Relaxed point defects in MoGaAl4 (C2221)

Each is one defect in a periodic cell, named by the atoms that it adds and removes. Nearby atoms may have rearranged, and its site needn't be the most stable one. Unless it was free, the lattice is the bulk crystal's, which may come from another functional.

One interstitial H atom (Al8Ga2HMo2), relaxed in r2SCAN with the lattice free:
13
Lattice="-4.9143 -0.0082 0.0046 -2.4501 4.2449 0.0203 -4.9058 -0.0463 -8.8478" pbc="T T T"
Al -7.355 1.378 -6.71
Mo -9.789 2.758 -6.699
Al -7.35 4.185 -6.717
Ga -6.606 -0.003 -4.551
Al -4.096 1.326 -4.537
Al -6.46 2.757 -4.521
H -8.114 2.575 -3.294
Mo -2.431 1.391 -2.298
Al -4.942 2.815 -2.253
Al -4.883 0.007 -2.228
Al -3.293 2.783 -0.07
Al -5.748 1.439 -0.044
Ga -5.665 4.238 -0.03
